Monoclinic CsBe4As2P from first principles

CsBe4As2P was modelled from RbZn4P3 (R-3m; itself a constructed crystal) by replacing Zn by Be, then replacing 66.7% of the P by As in an ordered pattern, then replacing Rb by Cs.

Method
We optimised the atoms and lattice with plane-wave HSE06 in VASP, keeping the symmetry. We then ran PBEsol+SOC (GPAW) on the result. For comparison we relaxed it with r2SCAN (VASP) and the machine-learned potential SevenNet-0.

Computing times, on virtual CPUs of a shared Intel Xeon server
Method | k-points | One run
HSE06 (VASP) | 5×5×2 | not given
r2SCAN (VASP) | 12×12×4 | not given
PBEsol+SOC (GPAW) | 12×12×4 | 1.9 min on 4 CPUs
SCAN (GPAW) | 12×12×4 | 2.4 min on 6 CPUs
TM (VASP) | 12×12×4 | not given
SevenNet-0 | n/a | under 1 s on 1 CPU
One run is the wall time to compute the 8-atom cell from scratch, at fixed geometry with those k-points, plus any analysis of its bands, orbitals and charges, which differs between methods. Semilocal runs correct the energies, forces and stresses of HSE06 (VASP) for a coarse k-mesh, and a single run's time leaves them out.

To within 0.02 Å, the relaxed crystal has the higher symmetry R-3m. In a test of crystals so near a higher symmetry, about one in twenty had stopped over 1 meV per atom short of its minimum. The formation energy's elemental references include orthorhombic P. The HSE06 k-mesh is coarse, which can put its gap about 0.05 eV off. The density of states is a broadened average over interpolated bands, and can be 20% or more from the value at the Fermi level itself.

Structure
Monoclinic, C2/m (No. 12), with a = 6.523 Å, b = 3.766 Å, c = 11.817 Å, β = 100.6°
P 2d (0, 1/2, 1/2)
As 4i (0.746, 0, 0.2386)
Be 4i (0.192, 0, 0.5760), 4i (0.430, 0, 0.2893)
Cs 2a (0, 0, 0)

Properties
Property | Method and value
Band gap (eV) | HSE06 gives 0.63, r2SCAN gives 0.34, PBEsol+SOC gives 0.00
Formation energy (eV/atom) | HSE06 gives −0.279, r2SCAN gives −0.299, SevenNet-0 gives −0.272
Volume per atom (Å³) | HSE06 gives 17.84, r2SCAN gives 18.04, SevenNet-0 gives 18.19
Bulk modulus (GPa) | SevenNet-0 gives 42
Density of states at E_F (states/eV per atom) | PBEsol+SOC gives 0.06

In HSE06 the valence edge is mainly As p.

Stability
At 0 K, SevenNet-0 finds no imaginary vibration in a supercell of 32 atoms.